Relaxed surfaces of H7Ba4C12Na2 (P-3m1)

Miller indices refer to the conventional cell with roughly a = 4.3 Å, c = 22.1 Å. A slab's termination, or an adsorbate's site, needn't be the most stable one. Unless it was free, the lattice is the bulk crystal's, which may come from another functional.

A (0001) slab (4 Ba, 12 C, 7 H and 2 Na atoms), relaxed in r2SCAN:
25
Lattice="4.3201 0 0 -2.1601 3.7413 0 0 0 35.7514" pbc="T T F"
Na 2.16 1.247 7.925
H 0 2.494 7.996
H 2.16 1.247 10.135
Ba 0 2.494 10.907
C -0.719 1.248 13.532
C 0.719 1.248 13.532
C -1.439 2.494 13.532
C 1.439 2.494 13.532
C -0.72 3.741 13.532
C 0.72 3.741 13.532
Ba 2.16 1.247 16.344
H 0 2.494 16.723
H 0 0 17.876
H 2.16 1.247 19.028
Ba 0 2.494 19.408
C 1.44 0.001 22.219
C 2.88 0.001 22.219
C 0.721 1.247 22.219
C 3.599 1.247 22.219
C 1.441 2.494 22.219
C 2.88 2.494 22.219
Ba 2.16 1.247 24.844
H 0 2.494 25.617
H 2.16 1.247 27.756
Na 0 2.494 27.826
